Relaxed structures from a DFT study of the reaction Mo(CO)2* → Mo(CO)* + CO* on Mo(110) precovered with 10.7 N per nm²

They can include metastable forms and reference structures, such as a clean host or a free molecule. Learned potentials proposed many of the starting structures, and made any amorphous part.

A slab (Mo64N12), relaxed in rev-vdW-DF2 with the first 32 atoms held:
76
Lattice="10.9074 0 0 -3.6358 10.2836 0 0 0 25" pbc="T T F"
Mo 0 0 6
Mo 2.727 0 6
Mo 5.454 0 6
Mo 8.181 0 6
Mo -0.909 2.571 6
Mo 1.818 2.571 6
Mo 4.545 2.571 6
Mo 7.272 2.571 6
Mo -1.818 5.142 6
Mo 0.909 5.142 6
Mo 3.636 5.142 6
Mo 6.363 5.142 6
Mo -2.727 7.713 6
Mo 0 7.713 6
Mo 2.727 7.713 6
Mo 5.454 7.713 6
Mo 0.909 1.285 8.226
Mo 3.636 1.285 8.226
Mo 6.363 1.285 8.226
Mo 9.089 1.285 8.226
Mo 0 3.856 8.226
Mo 2.727 3.856 8.226
Mo 5.454 3.856 8.226
Mo 8.181 3.856 8.226
Mo -0.909 6.427 8.226
Mo 1.818 6.427 8.226
Mo 4.545 6.427 8.226
Mo 7.272 6.427 8.226
Mo -1.818 8.998 8.226
Mo 0.909 8.998 8.226
Mo 3.636 8.998 8.226
Mo 6.363 8.998 8.226
Mo 5.454 7.671 10.33
Mo 5.458 0.043 10.446
Mo 7.229 2.548 10.405
Mo 9.993 2.507 10.352
Mo 6.381 5.116 10.434
Mo 0.954 5.183 10.443
Mo 7.236 10.266 10.426
Mo 1.799 2.602 10.502
Mo 4.53 2.577 10.48
Mo 3.657 5.166 10.501
Mo -2.71 7.684 10.494
Mo 0.001 7.697 10.548
Mo 2.732 7.747 10.451
Mo -0.967 10.265 10.53
Mo 4.534 10.282 10.472
Mo 9.099 5.079 10.591
Mo 6.2 8.849 12.49
Mo 8.385 2.982 12.589
Mo 0.036 3.717 12.609
Mo 3.649 9.034 12.636
Mo 0.723 9.282 12.599
N 2.579 0.066 12.706
Mo 0.598 1.037 12.712
N 1.814 2.616 12.71
N 9.113 4.81 12.747
Mo 4.81 6.485 12.659
Mo 6.435 1.183 12.826
Mo 3.653 1.738 12.762
Mo 5.653 3.829 12.794
Mo 2.786 4.379 12.768
Mo 7.507 6.172 12.834
Mo 2.044 6.881 12.872
Mo -2.197 8.753 12.895
Mo -0.544 6.435 12.956
N 0.931 5.165 13.517
N 9.986 2.198 13.62
N 6.097 5.374 13.826
N 5.115 2.232 13.858
N 3.418 5.905 13.861
N -2.081 7.171 13.947
N 0.666 7.832 13.857
N 7.261 9.829 13.971
Mo 9.097 0.509 14.093
N 7.285 0.021 14.223
